Relaxed point defects in SbCd2BiO6 (P21)

Each is one defect in a periodic cell, named by the atoms that it adds and removes. Nearby atoms may have rearranged, and its site needn't be the most stable one. Unless it was free, the lattice is the bulk crystal's, which may come from another functional.

Sb in place of one O atom (Bi8Cd16O47Sb9, charge +1), loosely relaxed in r2SCAN:
80
Lattice="-11.115 0 0.0264 -5.5102 5.8528 -8.1793 -5.5102 -5.8528 -8.1793" pbc="T T T"
Cd -17.978 0.071 -14.193
Cd -12.402 -0.107 -14.124
O -10.441 -1.025 -13.788
O -16.195 -1.308 -13.597
O -9.019 2.299 -12.527
O -14.726 2.342 -12.425
Cd -12.554 -2.801 -12.291
Cd -17.854 -2.543 -12.315
Cd -15.206 0.138 -12.181
Cd -9.63 0.152 -12.087
O -13.081 -0.627 -12.028
O -18.509 -0.358 -12.011
O -11.544 1.548 -11.027
O -11.801 -3.836 -10.499
O -17.186 1.805 -10.524
O -10.683 -0.99 -10.393
O -16.209 -0.859 -10.397
Cd -9.66 -3.053 -10.348
Cd -15.3 -2.931 -10.311
Sb -12.43 -0.032 -10.255
Cd -15.204 2.948 -10.309
Sb -17.974 0.02 -10.161
Cd -9.78 2.72 -10.164
O -8.557 0.997 -9.768
O -14.021 1.088 -9.795
O -14.077 -4.693 -9.658
O -7.869 -1.597 -9.597
O -7.776 4.216 -9.573
O -13.544 -1.533 -9.496
O -13.441 4.325 -9.531
O -11.742 -5.49 -8.371
O -11.753 0.352 -8.387
O -6.306 -5.539 -8.292
Bi -9.558 -0.439 -8.327
Bi -15.137 -0.301 -8.286
Bi -12.492 -3.31 -8.224
O -6.34 0.28 -8.237
Bi -15.153 5.556 -8.236
Bi -6.963 2.589 -8.079
Bi -9.476 5.536 -8.131
Bi -6.954 -3.274 -8.024
O -10.2 -2.754 -8.031
Bi -12.617 2.647 -7.989
O -15.89 3.277 -7.975
O -10.447 3.292 -7.98
O -15.986 -2.485 -7.93
O -14.172 -4.402 -6.871
O -8.745 1.356 -6.804
O -8.764 -4.677 -6.627
O -14.319 1.434 -6.644
O -8.219 4.04 -6.607
O -13.619 4.071 -6.582
O -13.955 -1.586 -6.453
O -7.986 -2.057 -6.423
Cd -12.206 -0.246 -6.266
Sb -9.736 -2.985 -6.087
Sb -4.17 -2.992 -6.098
Sb -9.79 2.883 -6.1
Sb -4.198 3.094 -6.086
O -5.877 -3.987 -6.029
Cd -7.026 0.021 -5.959
O -11.543 1.945 -5.885
O -11.524 -3.758 -5.818
O -5.923 2.136 -5.802
O -10.377 -1.188 -5.682
O -5.399 -1.559 -5.195
Cd -3.156 0.661 -4.605
Cd -7.066 -2.934 -4.289
O -9.202 2.409 -4.277
O -3.443 2.818 -4.28
Cd -12.545 -2.836 -4.006
Cd -9.936 0.237 -4.015
O -12.549 -0.568 -3.9
O -7.806 -0.372 -3.903
Sb -4.755 -0.878 -3.356
O -11.678 1.745 -2.575
O -10.594 -0.837 -2.114
Sb -7.023 0.093 -2.133
Sb -12.407 -0.025 -1.992
O -3.053 0.895 -1.688

Sb in place of one O atom (Bi8Cd16O47Sb9, charge +3), loosely relaxed in r2SCAN:
80
Lattice="-11.115 0 0.0264 -5.5102 5.8528 -8.1793 -5.5102 -5.8528 -8.1793" pbc="T T T"
Cd -18.051 0.028 -14.055
Cd -12.397 -0.073 -14.042
O -15.984 -1.096 -13.88
O -10.469 -1.087 -13.695
O -14.607 2.411 -12.381
O -9.148 2.465 -12.448
Cd -18.081 -2.793 -12.299
Cd -12.459 -2.86 -12.213
Cd -15.178 0.23 -12.152
Cd -9.651 0.252 -12.119
O -13.055 -0.674 -11.991
O -18.588 -0.597 -12.001
O -11.571 1.602 -10.985
O -17.145 1.694 -10.883
O -17.256 -4.041 -10.63
Cd -9.634 -2.85 -10.391
O -16.2 -0.881 -10.426
O -10.656 -0.926 -10.385
Cd -15.263 -2.94 -10.323
Cd -15.297 2.898 -10.31
Sb -17.969 0.022 -10.24
Sb -12.431 -0.026 -10.229
Cd -9.83 2.699 -10.176
O -8.336 4.42 -10.051
O -8.543 0.985 -9.865
O -14.066 1.049 -9.809
O -13.469 -1.578 -9.498
O -7.839 -1.564 -9.505
O -13.644 4.282 -9.385
O -6.573 -5.699 -8.362
Bi -15.158 -0.358 -8.411
O -11.76 0.381 -8.363
O -6.277 0.438 -8.36
Bi -9.508 -0.397 -8.341
Bi -15.342 5.563 -8.252
O -11.896 -5.539 -8.161
Bi -6.947 -3.283 -8.004
O -15.894 -2.665 -8.041
Bi -12.632 2.635 -7.954
Bi -6.982 2.581 -7.999
O -10.352 3.249 -7.987
O -15.928 3.366 -7.965
Bi -12.497 -3.252 -7.904
O -10.225 -2.626 -7.931
Bi -9.636 5.511 -7.747
O -8.625 1.374 -6.789
O -14.348 1.453 -6.84
O -14.16 -4.439 -6.746
O -8.698 -4.581 -6.553
O -8.14 4.03 -6.589
O -7.951 -1.963 -6.452
O -13.622 4.005 -6.484
O -13.667 -1.77 -6.447
Cd -12.026 -0.12 -6.197
Sb -4.176 -2.963 -6.127
Sb -9.716 2.882 -6.078
Sb -4.207 3.062 -6.09
O -5.885 -3.956 -6.002
Sb -9.661 -2.911 -6.01
O -6 2.128 -5.954
Cd -6.945 -0.004 -5.924
O -11.496 2.058 -5.853
O -11.476 -3.746 -5.848
O -5.173 -1.352 -5.626
O -10.335 -1.178 -5.432
Cd -3.532 0.116 -5.201
Cd -6.919 -2.772 -4.28
O -9.139 2.385 -4.268
O -3.611 2.454 -4.339
Cd -12.592 -2.709 -4.108
O -12.715 -0.411 -4.012
Cd -9.632 0.159 -3.839
O -7.475 -0.593 -3.742
Sb -4.442 -0.217 -2.779
O -5.96 1.544 -2.569
O -10.758 -0.88 -2.143
Sb -12.517 0.04 -2.107
Sb -7.054 -0.053 -1.867
O -3.217 1.029 -1.775
O -8.622 1.061 -1.627

Sb in place of one O atom (Bi8Cd16O47Sb9, charge +5), loosely relaxed in r2SCAN:
80
Lattice="-11.115 0 0.0264 -5.5102 5.8528 -8.1793 -5.5102 -5.8528 -8.1793" pbc="T T T"
Cd -12.351 -0.073 -14.204
Cd -17.954 0.001 -14.203
O -15.996 -1.133 -13.818
O -10.547 -1.319 -13.536
O -8.966 2.393 -12.555
O -14.651 2.439 -12.504
Cd -12.251 -2.466 -12.346
Cd -15.152 0.239 -12.281
Cd -9.686 0.233 -12.193
O -18.636 -0.686 -12.081
O -13.032 -0.44 -12.081
O -11.387 1.617 -11.04
O -17.07 1.747 -10.803
O -16.169 -0.786 -10.496
Sb -17.956 0.066 -10.459
Cd -9.884 -3.091 -10.4
Cd -15.268 -2.872 -10.449
O -10.667 -1.016 -10.439
Cd -9.665 2.908 -10.408
Cd -15.147 2.978 -10.382
Sb -12.334 0.067 -10.327
O -8.512 0.997 -9.987
O -13.907 1.208 -9.864
O -13.516 -1.459 -9.606
O -7.934 4.209 -9.584
O -13.534 4.356 -9.363
O -7.341 -1.105 -8.989
O -6.382 -5.61 -8.397
O -11.826 -5.39 -8.36
Bi -14.829 -0.171 -8.445
O -11.836 0.343 -8.39
Bi -9.646 -0.25 -8.323
Bi -9.685 5.456 -8.331
Bi -15.18 5.556 -8.327
Bi -7.23 -3.605 -8.174
O -10.021 -2.571 -8.073
Bi -6.962 2.669 -8.066
Bi -12.519 -3.196 -8.008
Bi -12.535 2.655 -7.97
O -15.872 3.323 -7.967
O -10.28 3.27 -8.044
O -16.219 -2.292 -7.826
Sb -6.32 -0.831 -7.078
O -14.128 -4.353 -6.938
O -8.673 1.405 -6.856
O -14.153 1.373 -6.809
O -8.669 -4.513 -6.733
O -13.803 -1.699 -6.719
O -7.98 3.967 -6.635
O -7.786 -1.963 -6.401
O -13.592 3.971 -6.437
Sb -4.142 -2.958 -6.126
Sb -9.673 -2.87 -6.12
Sb -4.138 2.929 -6.1
Sb -9.692 2.986 -6.137
O -5.797 -4.005 -6.001
O -11.492 -3.698 -5.972
Cd -12.427 -0.027 -5.992
O -5.888 2.02 -6.018
O -11.413 2.023 -5.91
O -10.401 -1.082 -5.71
O -5.181 -1.38 -5.378
Cd -7.443 0.831 -5.088
O -8.994 2.448 -4.354
Cd -6.906 -2.822 -4.26
O -3.586 2.295 -4.307
Cd -12.559 2.983 -4.229
Cd -12.472 -2.759 -4.134
Cd -4.209 0.138 -3.988
O -13.11 -0.611 -3.918
Cd -9.955 0.221 -3.91
O -7.746 -0.731 -3.704
O -6.152 1.538 -2.973
O -11.587 1.581 -2.744
O -10.762 -0.974 -2.202
O -5.227 -0.928 -2.204
Sb -12.528 -0.09 -2.119
Sb -6.998 -0.009 -2.025
O -3.012 1.045 -1.696
O -8.615 1.126 -1.633

Sb in place of one O atom (Bi8Cd16O47Sb9, charge -1), loosely relaxed in r2SCAN:
80
Lattice="-11.115 0 0.0264 -5.5102 5.8528 -8.1793 -5.5102 -5.8528 -8.1793" pbc="T T T"
Cd -17.964 -0.006 -14.193
Cd -12.433 0.033 -14.091
O -10.539 -1.125 -13.7
O -16.164 -1.304 -13.556
O -9.04 2.43 -12.521
O -14.517 2.371 -12.436
Cd -17.956 -2.664 -12.338
Cd -12.507 -2.737 -12.314
Cd -15.249 0.224 -12.169
O -18.608 -0.473 -12.052
Cd -9.669 0.228 -12.146
O -13.113 -0.594 -12.016
O -11.471 1.435 -11.064
O -17.1 1.69 -10.864
O -11.885 -3.866 -10.514
Cd -9.758 -3.088 -10.383
Cd -15.239 -2.893 -10.352
O -10.659 -1.02 -10.386
O -16.219 -0.898 -10.446
Sb -17.956 0.009 -10.257
Cd -15.254 2.92 -10.341
Sb -12.428 -0.057 -10.225
Cd -9.801 2.583 -10.093
O -8.478 1 -9.785
O -13.961 1.139 -9.758
O -8.389 -4.682 -9.662
O -14.225 -4.738 -9.644
O -7.891 -1.583 -9.63
O -13.468 -1.563 -9.49
O -13.561 4.281 -9.502
O -7.801 4.335 -9.442
Bi -9.507 -0.474 -8.358
O -6.291 0.311 -8.358
O -11.72 0.391 -8.376
O -11.907 -5.525 -8.296
O -6.228 -5.431 -8.289
Bi -9.579 5.529 -8.293
Bi -15.239 -0.368 -8.226
Bi -15.201 5.544 -8.204
Bi -12.521 -3.283 -8.106
O -15.767 -2.647 -8.084
Bi -6.959 -3.247 -8.023
O -10.285 -2.666 -7.975
Bi -12.643 2.61 -8.004
Bi -7.014 2.599 -7.974
O -15.911 3.233 -7.941
O -10.394 3.297 -7.934
O -14.224 -4.498 -6.757
O -8.595 -4.498 -6.752
O -8.701 1.368 -6.778
O -14.286 1.385 -6.685
O -13.558 -1.857 -6.454
O -8.094 -1.844 -6.541
O -13.628 3.984 -6.493
O -8.111 4.009 -6.519
Cd -12.196 -0.131 -6.211
Sb -9.675 -2.967 -6.051
Sb -15.232 -2.918 -6.123
O -4.94 -1.076 -6.058
Sb -9.747 2.921 -6.064
Sb -4.205 3.033 -6.07
O -5.912 -3.741 -5.929
Cd -6.966 -0.004 -5.865
O -11.481 1.952 -5.852
O -11.362 -3.937 -5.808
O -5.934 2.064 -5.83
O -10.568 -1.35 -5.396
Cd -3.603 0.319 -4.767
O -9.136 2.43 -4.27
O -3.522 2.556 -4.292
Cd -12.496 -2.743 -4.202
Cd -6.915 -2.723 -4.095
Cd -9.992 0.297 -3.967
O -12.81 -0.505 -3.866
O -7.895 -0.309 -3.868
Sb -4.934 -0.997 -2.941
O -11.573 1.688 -2.696
O -10.698 -0.897 -2.108
Sb -7.156 0.105 -2.06
Sb -12.441 0.034 -1.998

Sb in place of one O atom (Bi8Cd16O47Sb9, charge +2, atomic moments summing to 0.7 μB), loosely relaxed in r2SCAN:
80
Lattice="-11.115 0 0.0264 -5.5102 5.8528 -8.1793 -5.5102 -5.8528 -8.1793" pbc="T T T"
Cd -17.959 0.049 -14.18
Cd -12.413 -0.112 -14.105
O -10.441 -1.007 -13.779
O -16.199 -1.325 -13.566
O -9.083 2.451 -12.457
O -14.722 2.35 -12.42
Cd -12.555 -2.823 -12.268
Cd -17.858 -2.539 -12.294
Cd -15.19 0.14 -12.178
Cd -9.63 0.199 -12.094
O -13.07 -0.64 -12.017
O -18.524 -0.344 -12.012
O -11.518 1.557 -11.027
O -11.743 -3.962 -10.558
O -17.181 1.808 -10.535
O -10.67 -1 -10.403
O -16.204 -0.854 -10.398
Cd -9.649 -3.045 -10.346
Cd -15.298 -2.927 -10.322
Sb -12.413 -0.039 -10.251
Cd -15.212 2.936 -10.302
Sb -17.967 0.028 -10.167
Cd -9.806 2.718 -10.109
O -8.562 0.987 -9.79
O -14.005 1.082 -9.8
O -7.899 4.19 -9.69
O -14.089 -4.679 -9.627
O -7.838 -1.601 -9.588
O -13.516 -1.548 -9.491
O -13.489 4.327 -9.499
O -11.754 -5.511 -8.355
O -11.727 0.362 -8.395
O -6.411 -5.625 -8.288
Bi -9.54 -0.45 -8.345
Bi -15.127 -0.3 -8.303
Bi -12.503 -3.315 -8.161
O -6.338 0.324 -8.241
Bi -15.218 5.553 -8.203
Bi -6.972 2.588 -8.078
Bi -9.462 5.544 -8.13
Bi -6.947 -3.284 -8.033
O -10.207 -2.754 -8.025
Bi -12.641 2.639 -7.963
O -15.899 3.311 -7.97
O -10.462 3.321 -7.988
O -15.98 -2.495 -7.938
O -14.149 -4.393 -6.79
O -8.738 1.376 -6.838
O -14.345 1.451 -6.674
O -8.765 -4.677 -6.609
O -13.638 4.08 -6.581
O -8.244 4.053 -6.621
O -13.929 -1.585 -6.478
O -7.964 -2.065 -6.435
Cd -12.144 -0.281 -6.295
Sb -9.722 -2.984 -6.085
Sb -4.171 -2.966 -6.103
Sb -9.797 2.883 -6.101
Sb -4.214 3.106 -6.08
O -5.855 -3.994 -6.032
Cd -7.05 0.026 -5.978
O -11.556 1.945 -5.901
O -11.53 -3.737 -5.835
O -5.951 2.155 -5.828
O -10.319 -1.176 -5.663
O -5.413 -1.529 -5.228
Cd -14.163 0.675 -4.635
Cd -7.057 -2.947 -4.302
O -9.199 2.371 -4.288
O -3.452 2.798 -4.285
Cd -12.542 -2.844 -4.005
Cd -9.9 0.21 -3.973
O -12.504 -0.57 -3.924
O -7.717 -0.392 -3.863
Sb -4.729 -0.827 -3.441
O -11.691 1.742 -2.545
O -10.617 -0.843 -2.087
Sb -7.059 0.071 -2.055
Sb -12.44 -0.037 -2.014
O -3.085 0.884 -1.738

Sb in place of one O atom (Bi8Cd16O47Sb9, charge +4, atomic moments summing to 0.7 μB), loosely relaxed in r2SCAN:
80
Lattice="-11.115 0 0.0264 -5.5102 5.8528 -8.1793 -5.5102 -5.8528 -8.1793" pbc="T T T"
Cd -18.058 0.022 -14.069
Cd -12.387 -0.056 -14.017
O -15.98 -1.095 -13.881
O -10.456 -1.082 -13.726
O -14.619 2.405 -12.379
O -9.113 2.447 -12.437
Cd -18.097 -2.792 -12.315
Cd -12.458 -2.859 -12.244
Cd -15.175 0.231 -12.145
Cd -9.644 0.238 -12.121
O -13.053 -0.69 -11.986
O -18.583 -0.604 -12.003
O -11.554 1.587 -10.996
O -17.155 1.699 -10.859
O -17.261 -4.032 -10.653
Cd -9.631 -2.86 -10.392
O -16.19 -0.864 -10.42
O -10.652 -0.947 -10.387
Cd -15.29 -2.897 -10.332
Cd -15.301 2.902 -10.309
Sb -17.969 0.014 -10.237
Sb -12.42 -0.032 -10.228
Cd -9.816 2.665 -10.17
O -8.32 4.415 -10.032
O -8.541 0.965 -9.854
O -14.051 1.056 -9.823
O -13.455 -1.578 -9.479
O -7.838 -1.576 -9.504
O -13.646 4.305 -9.41
O -6.583 -5.691 -8.359
Bi -15.146 -0.333 -8.414
O -11.75 0.4 -8.367
O -11.873 -5.583 -8.267
Bi -9.503 -0.408 -8.334
O -6.276 0.422 -8.348
Bi -15.388 5.569 -8.233
Bi -6.941 -3.259 -7.986
O -15.902 -2.606 -7.986
Bi -12.612 2.647 -7.971
Bi -6.987 2.561 -8.013
O -10.33 3.265 -7.993
O -15.929 3.368 -7.98
Bi -12.504 -3.233 -7.892
O -10.223 -2.637 -7.929
Bi -9.605 5.512 -7.7
O -14.329 1.461 -6.861
O -14.164 -4.439 -6.755
O -8.624 1.366 -6.786
O -8.139 4.033 -6.583
O -8.665 -4.566 -6.55
O -13.609 3.997 -6.48
O -7.953 -1.95 -6.433
O -13.646 -1.777 -6.434
Cd -12.032 -0.117 -6.207
Sb -4.16 -2.952 -6.098
Sb -9.716 2.869 -6.081
Sb -4.203 3.062 -6.112
O -5.877 -3.927 -5.98
Sb -9.666 -2.915 -6.007
O -5.992 2.123 -5.963
O -11.469 -3.785 -5.86
Cd -6.93 -0.008 -5.924
O -11.501 2.059 -5.867
O -5.128 -1.327 -5.484
O -10.382 -1.204 -5.414
Cd -3.535 0.17 -5.201
O -3.637 2.401 -4.357
Cd -6.935 -2.788 -4.251
O -9.139 2.386 -4.269
Cd -12.563 -2.716 -4.114
O -12.799 -0.4 -4.006
Cd -9.675 0.179 -3.877
O -7.492 -0.597 -3.735
Sb -4.409 -0.285 -2.714
O -5.938 1.446 -2.622
O -10.768 -0.874 -2.166
Sb -12.506 0.057 -2.107
Sb -7.159 0.011 -1.896
O -3.211 1.034 -1.836
O -8.698 1.11 -1.633

Sb in place of one Cd atom (Bi8Cd15O48Sb9, charge +3), loosely relaxed in r2SCAN:
80
Lattice="-11.115 0 0.0264 -5.5102 5.8528 -8.1793 -5.5102 -5.8528 -8.1793" pbc="T T T"
O -19.543 1.161 -14.695
Sb -17.947 -0.007 -14.247
Cd -12.403 -0.014 -14.111
O -16.92 1.701 -13.937
O -16.239 -1.044 -13.828
O -10.514 -1.205 -13.59
O -14.534 2.363 -12.478
O -9.038 2.441 -12.424
Cd -12.49 -2.744 -12.281
O -18.461 -0.384 -12.296
Cd -18.097 -2.779 -12.234
Cd -15.206 0.228 -12.178
Cd -9.671 0.263 -12.116
O -13.072 -0.55 -12.013
O -17.089 1.717 -10.868
O -11.546 1.689 -10.936
O -11.722 -4.035 -10.524
Cd -15.283 -2.921 -10.35
O -16.181 -0.865 -10.427
O -10.694 -0.917 -10.405
Cd -15.221 2.925 -10.387
Cd -9.716 -2.945 -10.32
Sb -17.951 0.059 -10.292
Cd -9.724 2.958 -10.331
Sb -12.426 0.057 -10.247
O -7.832 -1.585 -9.861
O -8.544 1.031 -9.948
O -14.055 1.1 -9.742
O -13.455 -1.513 -9.495
O -13.553 4.318 -9.522
O -7.978 4.327 -9.546
O -6.347 -5.458 -8.354
Bi -9.559 -0.305 -8.4
O -6.305 0.354 -8.383
Bi -15.169 -0.285 -8.322
O -11.749 0.417 -8.34
Bi -15.261 5.535 -8.328
Bi -9.535 5.544 -8.319
Bi -12.599 -3.168 -8.189
O -11.959 -5.648 -8.052
Bi -6.929 -3.246 -7.956
Bi -12.577 2.613 -8.02
Bi -7.007 2.63 -7.992
O -10.354 3.31 -8.032
O -15.682 -2.684 -7.946
O -10.429 -2.597 -7.919
O -15.862 3.321 -7.92
O -8.597 -4.447 -6.823
O -8.72 1.394 -6.838
O -14.214 1.47 -6.738
O -8.161 4.068 -6.559
O -8.104 -1.832 -6.521
O -13.514 -1.943 -6.441
O -13.497 4.157 -6.429
Sb -9.7 -2.953 -6.068
Sb -9.762 2.963 -6.144
Sb -4.195 2.983 -6.053
O -5.849 -3.848 -5.951
Sb -4.086 -2.903 -6.041
Cd -12.42 -0.01 -5.991
Cd -6.927 0.007 -5.989
O -11.52 2.088 -5.897
O -5.971 2.068 -5.886
O -5.038 -1.258 -5.447
O -10.689 -1.42 -5.301
O -3.614 2.392 -4.273
O -9.172 2.498 -4.33
Cd -12.449 -2.699 -4.176
Cd -6.897 -2.665 -4.222
Cd -4.117 0.157 -3.981
O -13.091 -0.518 -3.866
Cd -9.781 0.225 -3.945
O -7.572 -0.44 -3.843
O -11.535 1.606 -2.772
O -10.758 -0.933 -2.151
O -5.233 -0.805 -2.19
Sb -12.509 0.022 -2.067
Sb -7.015 0.02 -2.013
O -3.012 1.098 -1.689
O -8.636 1.089 -1.571

Sb in place of one Cd atom (Bi8Cd15O48Sb9, charge +1), loosely relaxed in r2SCAN:
80
Lattice="-11.115 0 0.0264 -5.5102 5.8528 -8.1793 -5.5102 -5.8528 -8.1793" pbc="T T T"
Cd -17.963 -0.026 -14.188
Cd -12.329 0.001 -14.156
O -10.598 -1.418 -13.538
O -16.149 -1.306 -13.548
O -14.612 2.391 -12.45
Cd -17.981 -2.75 -12.394
Cd -12.406 -2.711 -12.411
O -9.047 2.578 -12.438
Cd -15.207 0.198 -12.166
O -18.732 -0.535 -12.064
O -13.049 -0.512 -12.043
Sb -9.671 0.321 -11.983
O -17.14 1.643 -10.923
O -11.429 1.594 -10.944
O -10.676 -0.95 -10.503
Cd -9.701 -2.988 -10.387
Cd -15.239 -2.937 -10.37
O -16.255 -0.925 -10.444
Sb -17.998 -0.016 -10.276
Cd -15.272 2.898 -10.328
Cd -9.65 3.02 -10.255
Sb -12.456 0.001 -10.241
O -8.703 0.951 -10.166
O -14.042 1.103 -9.81
O -7.944 -1.57 -9.607
O -13.53 -1.526 -9.534
O -13.462 4.298 -9.535
O -7.917 4.357 -9.504
O -11.783 0.316 -8.373
O -6.411 0.368 -8.411
O -11.839 -5.481 -8.334
O -6.234 -5.46 -8.334
Bi -9.562 -0.385 -8.293
Bi -15.169 -0.331 -8.306
Bi -15.125 5.529 -8.326
Bi -9.578 5.592 -8.301
Bi -12.571 -3.242 -8
Bi -6.995 -3.233 -8.012
O -15.865 -2.554 -7.995
O -10.328 -2.535 -7.977
Bi -12.549 2.592 -7.98
O -15.844 3.263 -7.973
O -10.305 3.331 -7.978
Bi -6.947 2.626 -7.948
O -8.646 -4.462 -6.755
O -14.187 1.339 -6.794
O -8.665 1.384 -6.835
O -14.22 -4.434 -6.734
O -13.631 -1.803 -6.567
O -8.121 -1.81 -6.559
O -13.596 3.947 -6.461
O -8.041 4.002 -6.46
Sb -9.714 -2.908 -6.067
Sb -4.15 -2.854 -6.102
Sb -9.698 2.938 -6.082
Sb -4.132 2.881 -6.094
Cd -12.434 -0.024 -5.965
Cd -6.936 -0.028 -5.964
O -5.901 1.937 -5.993
O -11.471 -3.844 -5.928
O -5.925 -3.76 -5.909
O -11.443 1.982 -5.949
O -5.008 -1.161 -5.556
O -10.608 -1.276 -5.377
O -3.512 2.309 -4.31
O -9.069 2.357 -4.305
Cd -12.45 -2.692 -4.178
Cd -6.946 -2.75 -4.132
Cd -4.119 0.149 -4.007
Cd -9.708 0.196 -3.932
O -7.528 -0.577 -3.849
O -13.067 -0.528 -3.823
O -11.575 1.669 -2.725
O -6.083 1.698 -2.714
O -10.717 -0.919 -2.175
O -5.146 -0.857 -2.232
Sb -6.924 0.026 -2.064
Sb -12.466 0.041 -2.035
O -8.591 1.057 -1.642
O -2.975 1.112 -1.592

Sb in place of one Cd atom (Bi8Cd15O48Sb9, charge +2, atomic moments summing to 0.9 μB), loosely relaxed in r2SCAN:
80
Lattice="-11.115 0 0.0264 -5.5102 5.8528 -8.1793 -5.5102 -5.8528 -8.1793" pbc="T T T"
Sb -17.961 -0.004 -14.227
Cd -12.398 -0.009 -14.121
O -16.171 -1.106 -13.772
O -10.534 -1.224 -13.574
O -14.522 2.381 -12.463
O -9.039 2.444 -12.434
Cd -18.094 -2.786 -12.271
Cd -12.472 -2.728 -12.293
O -18.505 -0.45 -12.193
Cd -15.209 0.236 -12.175
Cd -9.674 0.26 -12.117
O -13.072 -0.538 -12.018
O -11.54 1.687 -10.935
O -17.113 1.72 -10.842
O -11.719 -4.017 -10.557
Cd -15.289 -2.917 -10.353
O -16.191 -0.865 -10.422
O -10.694 -0.914 -10.402
Cd -15.228 2.918 -10.38
Cd -9.712 -2.944 -10.326
Sb -17.967 0.045 -10.268
Cd -9.719 2.954 -10.333
Sb -12.428 0.057 -10.25
O -8.553 1.036 -9.918
O -7.867 -1.578 -9.746
O -14.053 1.101 -9.745
O -13.457 -1.517 -9.509
O -13.542 4.308 -9.541
O -7.97 4.333 -9.544
O -6.32 -5.462 -8.358
Bi -9.569 -0.307 -8.38
O -6.305 0.344 -8.364
Bi -15.167 -0.297 -8.31
O -11.767 0.413 -8.343
Bi -15.241 5.529 -8.336
Bi -9.548 5.544 -8.319
O -11.946 -5.605 -8.165
Bi -12.586 -3.166 -8.19
Bi -6.95 -3.246 -7.964
O -15.729 -2.643 -7.971
Bi -12.584 2.603 -8.006
Bi -7.002 2.632 -8.008
O -10.344 3.308 -8.028
O -10.413 -2.583 -7.926
O -15.879 3.302 -7.931
O -8.605 -4.444 -6.811
O -8.711 1.392 -6.824
O -14.224 1.429 -6.737
O -14.119 -4.608 -6.589
O -8.123 4.052 -6.564
O -13.532 -1.914 -6.466
O -8.097 -1.831 -6.514
O -13.568 4.074 -6.413
Sb -9.701 -2.936 -6.056
Sb -4.093 -2.912 -6.068
Sb -9.743 2.965 -6.13
Sb -4.194 2.97 -6.058
Cd -12.415 -0.013 -5.986
Cd -6.923 0.01 -5.995
O -5.867 -3.838 -5.948
O -11.504 2.071 -5.903
O -5.967 2.055 -5.891
O -11.379 -4.073 -5.753
O -5.04 -1.261 -5.466
O -10.66 -1.367 -5.307
O -3.618 2.367 -4.27
O -9.143 2.477 -4.318
Cd -12.451 -2.698 -4.177
Cd -6.885 -2.658 -4.217
Cd -4.116 0.147 -4.006
O -13.092 -0.521 -3.859
Cd -9.752 0.232 -3.939
O -7.544 -0.44 -3.846
O -11.549 1.62 -2.775
O -10.756 -0.931 -2.166
O -5.206 -0.812 -2.222
Sb -12.503 0.029 -2.065
Sb -6.991 0.027 -2.012
O -3.003 1.104 -1.665
O -8.647 1.079 -1.604

Sb in place of one Bi atom (Bi7Cd16O48Sb9, charge +2), loosely relaxed in r2SCAN:
80
Lattice="-11.115 0 0.0264 -5.5102 5.8528 -8.1793 -5.5102 -5.8528 -8.1793" pbc="T T T"
Cd -12.44 -0.021 -14.235
Cd -17.89 -0.034 -14.104
O -10.555 -1.299 -13.601
O -16.171 -1.399 -13.284
O -14.629 2.227 -12.59
O -9.002 2.394 -12.505
Cd -12.391 -2.734 -12.421
Cd -17.946 -2.673 -12.329
Cd -9.692 0.213 -12.184
Cd -15.16 0.138 -12.083
O -18.628 -0.47 -12.006
O -12.995 -0.532 -12.033
O -11.506 1.674 -10.951
O -17.161 1.773 -10.801
O -17.305 -4.002 -10.619
Cd -15.225 -2.925 -10.385
Cd -9.69 -2.901 -10.418
O -10.663 -0.909 -10.381
Cd -15.246 2.937 -10.387
Cd -9.656 2.908 -10.423
O -16.238 -0.849 -10.332
Sb -12.412 0.05 -10.253
Sb -18.017 0.078 -10.222
O -14.039 1.144 -9.811
O -8.579 1.087 -9.808
O -7.897 -1.536 -9.554
O -13.52 -1.486 -9.521
O -13.462 4.363 -9.541
O -8.112 4.484 -9.325
O -11.544 -5.433 -8.43
Bi -15.145 -0.268 -8.351
Bi -9.605 -0.331 -8.351
O -11.795 0.395 -8.359
O -6.272 -5.487 -8.333
O -6.344 0.385 -8.316
Bi -15.115 5.544 -8.313
Bi -6.878 -3.204 -8.162
Bi -12.613 -3.211 -8.008
O -10.315 -2.612 -8.028
O -15.886 -2.528 -7.998
Bi -12.534 2.635 -7.978
O -15.821 3.31 -7.987
Bi -6.951 2.577 -7.914
O -10.232 3.829 -7.789
O -9.041 -4.985 -6.987
O -14.203 -4.457 -6.815
O -8.715 1.435 -6.839
O -14.092 1.456 -6.824
O -13.591 4.072 -6.555
O -8.056 -2.099 -6.473
O -13.641 -1.821 -6.521
Sb -9.772 -3.05 -6.172
O -7.923 3.867 -6.225
Sb -4.151 -2.92 -6.099
Sb -15.213 2.968 -6.089
O -11.556 -3.867 -5.967
O -5.873 -3.907 -5.978
Cd -6.926 -0.102 -6.043
Cd -12.424 -0.005 -5.97
O -5.807 1.916 -5.989
O -11.421 2.03 -6.008
Sb -9.674 2.987 -5.982
O -10.64 -1.393 -5.413
O -5.073 -1.305 -5.417
Cd -6.956 -2.817 -4.278
O -3.456 2.399 -4.331
Cd -12.45 -2.697 -4.207
O -9.121 2.227 -4.236
Cd -9.659 0.064 -4.06
Cd -4.196 0.242 -4.074
O -7.507 -0.62 -3.893
O -13.129 -0.498 -3.77
O -5.943 1.563 -2.913
O -5.087 -0.926 -2.159
O -10.751 -0.848 -2.246
Sb -6.894 0.02 -2.129
Sb -1.401 0.063 -2.018
O -8.434 1.138 -1.578
O -3.18 1.056 -1.556
Sb -4.151 -0.262 -0.379
